Relaxed structures: Y2Fe2In

In Y2Fe2In, a fraction x of the In atoms was replaced by Ga. Every composition used one cell of 10 atoms with 2 of these sites, and the atoms and the lattice relaxed.

Y2Fe2In (P2/m), relaxed in r2SCAN (our DFT code):
{"group": "P2/m", "cell": {"a": 3.693, "b": 4.157, "c": 6.984, "beta": 105.04}, "sites": [["Fe", "2n", 0.2863, 0.5, 0.5732], ["In", "1e", 0.5, 0.5, 0], ["Y", "2m", 0.1388, 0, 0.275]]}

Y2Fe2In (P2/m), relaxed in PBEsol (our DFT code):
{"group": "P2/m", "cell": {"a": 3.695, "b": 4.085, "c": 6.884, "beta": 105.4}, "sites": [["Fe", "2n", 0.2872, 0.5, 0.575], ["In", "1e", 0.5, 0.5, 0], ["Y", "2m", 0.1379, 0, 0.2743]]}

Y2Fe2In (P2/m), relaxed in SOGGA11 (VASP):
{"group": "P2/m", "cell": {"a": 3.789, "b": 4.218, "c": 7.135, "beta": 105.14}, "sites": [["Fe", "2n", 0.2859, 0.5, 0.5725], ["In", "1e", 0.5, 0.5, 0], ["Y", "2m", 0.1396, 0, 0.2768]]}

Y2Fe2In (P2/m), relaxed in r2SCAN+rVV10 (our DFT code):
{"group": "P2/m", "cell": {"a": 3.682, "b": 4.137, "c": 6.951, "beta": 105.05}, "sites": [["Fe", "2n", 0.2865, 0.5, 0.5738], ["In", "1e", 0.5, 0.5, 0], ["Y", "2m", 0.1384, 0, 0.2742]]}

Y2Fe2In (P2/m), relaxed in HSEsol (our DFT code):
{"group": "P2/m", "cell": {"a": 3.623, "b": 4.096, "c": 6.948, "beta": 104.63}, "sites": [["Fe", "2n", 0.2865, 0.5, 0.5741], ["In", "1e", 0.5, 0.5, 0], ["Y", "2m", 0.1402, 0, 0.2767]]}

Y2Fe2In (P2/m), relaxed in HSE06 (our DFT code):
{"group": "P2/m", "cell": {"a": 3.655, "b": 4.132, "c": 7.058, "beta": 104.6}, "sites": [["Fe", "2n", 0.2864, 0.5, 0.5737], ["In", "1e", 0.5, 0.5, 0], ["Y", "2m", 0.1404, 0, 0.2777]]}

Y2Fe2In (P2/m), relaxed in LDA (CP2K):
{"group": "P2/m", "cell": {"a": 3.664, "b": 4.021, "c": 6.805, "beta": 105.5}, "sites": [["Fe", "2n", 0.2877, 0.5, 0.5758], ["In", "1e", 0.5, 0.5, 0], ["Y", "2m", 0.1371, 0, 0.2731]]}

Y4Fe4InGa (C2/m), relaxed in PBEsol (our DFT code):
{"group": "C2/m", "cell": {"a": 7.358, "b": 8.158, "c": 6.704, "beta": 105.67}, "sites": [["Fe", "4i", 0.1023, 0, 0.4154], ["Fe", "4i", 0.1087, 0.5, 0.4274], ["Ga", "2a", 0, 0, 0], ["In", "2b", 0, 0.5, 0], ["Y", "8j", 0.1822, 0.2493, 0.7313]]}

Y4Fe4InGa (C2/m), relaxed in SOGGA11 (VASP):
{"group": "C2/m", "cell": {"a": 7.549, "b": 8.413, "c": 6.958, "beta": 105.7}, "sites": [["Fe", "4i", 0.1035, 0, 0.4194], ["Fe", "4i", 0.1086, 0.5, 0.4289], ["Ga", "2a", 0, 0, 0], ["In", "2b", 0, 0.5, 0], ["Y", "8j", 0.1821, 0.2496, 0.7288]]}

Y4Fe4InGa (C2/m), relaxed in r2SCAN+rVV10 (our DFT code):
{"group": "C2/m", "cell": {"a": 7.337, "b": 8.26, "c": 6.765, "beta": 105.44}, "sites": [["Fe", "4i", 0.1031, 0, 0.4177], ["Fe", "4i", 0.1087, 0.5, 0.4281], ["Ga", "2a", 0, 0, 0], ["In", "2b", 0, 0.5, 0], ["Y", "8j", 0.1822, 0.2494, 0.7317]]}

Y4Fe4InGa (C2/m), relaxed in HSEsol (our DFT code):
{"group": "C2/m", "cell": {"a": 7.227, "b": 8.173, "c": 6.767, "beta": 105.03}, "sites": [["Fe", "4i", 0.1039, 0, 0.4193], ["Fe", "4i", 0.1082, 0.5, 0.427], ["Ga", "2a", 0, 0, 0], ["In", "2b", 0, 0.5, 0], ["Y", "8j", 0.1813, 0.2494, 0.7296]]}

Y4Fe4InGa (C2/m), relaxed in HSE06 (our DFT code):
{"group": "C2/m", "cell": {"a": 7.289, "b": 8.243, "c": 6.868, "beta": 104.94}, "sites": [["Fe", "4i", 0.104, 0, 0.4198], ["Fe", "4i", 0.1082, 0.5, 0.4272], ["Ga", "2a", 0, 0, 0], ["In", "2b", 0, 0.5, 0], ["Y", "8j", 0.1811, 0.2494, 0.7287]]}

Y4Fe4InGa (C2/m), relaxed in LDA (CP2K):
{"group": "C2/m", "cell": {"a": 7.296, "b": 8.037, "c": 6.628, "beta": 105.71}, "sites": [["Fe", "4i", 0.1017, 0, 0.4138], ["Fe", "4i", 0.1089, 0.5, 0.427], ["Ga", "2a", 0, 0, 0], ["In", "2b", 0, 0.5, 0], ["Y", "8j", 0.1824, 0.2493, 0.7324]]}

Y2Fe2Ga (P2/m), relaxed in r2SCAN (our DFT code):
{"group": "P2/m", "cell": {"a": 3.663, "b": 4.119, "c": 6.623, "beta": 105.69}, "sites": [["Fe", "2n", 0.2897, 0.5, 0.5803], ["Ga", "1e", 0.5, 0.5, 0], ["Y", "2m", 0.1335, 0, 0.263]]}

Y2Fe2Ga (P2/m), relaxed in PBEsol (our DFT code):
{"group": "P2/m", "cell": {"a": 3.661, "b": 4.049, "c": 6.547, "beta": 105.99}, "sites": [["Fe", "2n", 0.291, 0.5, 0.5826], ["Ga", "1e", 0.5, 0.5, 0], ["Y", "2m", 0.1328, 0, 0.263]]}

Y2Fe2Ga (P2/m), relaxed in r2SCAN+rVV10 (our DFT code):
{"group": "P2/m", "cell": {"a": 3.652, "b": 4.101, "c": 6.596, "beta": 105.72}, "sites": [["Fe", "2n", 0.29, 0.5, 0.5808], ["Ga", "1e", 0.5, 0.5, 0], ["Y", "2m", 0.1329, 0, 0.2622]]}

Y2Fe2Ga (P2/m), relaxed in HSEsol (our DFT code):
{"group": "P2/m", "cell": {"a": 3.598, "b": 4.055, "c": 6.61, "beta": 105.28}, "sites": [["Fe", "2n", 0.2893, 0.5, 0.5798], ["Ga", "1e", 0.5, 0.5, 0], ["Y", "2m", 0.135, 0, 0.2645]]}

Y2Fe2Ga (P2/m), relaxed in HSE06 (our DFT code):
{"group": "P2/m", "cell": {"a": 3.632, "b": 4.088, "c": 6.705, "beta": 105.18}, "sites": [["Fe", "2n", 0.289, 0.5, 0.5794], ["Ga", "1e", 0.5, 0.5, 0], ["Y", "2m", 0.1355, 0, 0.2653]]}

Y2Fe2Ga (P2/m), relaxed in LDA (CP2K):
{"group": "P2/m", "cell": {"a": 3.63, "b": 3.994, "c": 6.469, "beta": 106.07}, "sites": [["Fe", "2n", 0.2916, 0.5, 0.5838], ["Ga", "1e", 0.5, 0.5, 0], ["Y", "2m", 0.1321, 0, 0.2619]]}
